Relaxed structures from a DFT study of a free-standing 0.5 nm thick (100) film of CuAl2 (I4/mcm); 5 atomic layers, both faces Al-terminated and cut 1.09 Å above the next Al layer

They can include metastable forms, forms that only their symmetry keeps from distorting, and reference structures, such as a clean host or a free molecule. Many lattices were held, and may come from another functional.

A bulk crystal (CuAl2), relaxed in r2SCAN with the lattice free:
{"group": "I4/mcm", "cell": {"a": 5.995, "c": 4.794}, "sites": [["Al", "8h", 0.1591, 0.3409, 0], ["Cu", "4a", 0, 0, 0.25]]}

A bulk crystal (CuAl2), relaxed in PBEsol with the lattice free:
{"group": "I4/mcm", "cell": {"a": 6.006, "c": 4.812}, "sites": [["Al", "8h", 0.159, 0.341, 0], ["Cu", "4a", 0, 0, 0.25]]}

A bulk crystal (CuAl2), relaxed in RPBE with the lattice free:
{"group": "I4/mcm", "cell": {"a": 6.106, "c": 4.908}, "sites": [["Al", "8h", 0.1581, 0.3419, 0], ["Cu", "4a", 0, 0, 0.25]]}

A film (8 Al and 2 Cu atoms), relaxed in PBEsol:
10
Lattice="4.7938 0 0 0 5.995 0 0 0 19.1" pbc="T T F"
Al 4.774 0.939 7.479
Al 2.437 5.117 7.462
Al 2.399 2.099 8.471
Al 0.015 3.908 8.459
Cu 1.206 0.003 9.489
Cu 3.605 0.005 9.559
Al 0.004 2.091 10.602
Al 2.414 3.907 10.587
Al 2.374 0.883 11.589
Al 0.038 5.074 11.576

A film (8 Al and 2 Cu atoms), relaxed in PBEsol:
10
Lattice="4.7938 0 0 0 5.995 0 0 0 19.1" pbc="T T F"
Al 0 0.94 7.516
Al 2.397 5.055 7.516
Al 2.397 2.094 8.482
Al 0 3.901 8.482
Cu 1.198 0 9.55
Cu 3.595 0 9.55
Al 0 2.094 10.618
Al 2.397 3.901 10.618
Al 2.397 0.94 11.584
Al 0 5.055 11.584

A film (8 Al and 2 Cu atoms), relaxed in r2SCAN:
10
Lattice="4.7938 0 0 0 5.995 0 0 0 19.1" pbc="T T F"
Al 0 0.859 7.487
Al 2.397 5.136 7.487
Al 2.397 2.067 8.52
Al 0 3.928 8.52
Cu 1.198 0 9.55
Cu 3.595 0 9.55
Al 0 2.067 10.58
Al 2.397 3.928 10.58
Al 2.397 0.859 11.613
Al 0 5.136 11.613
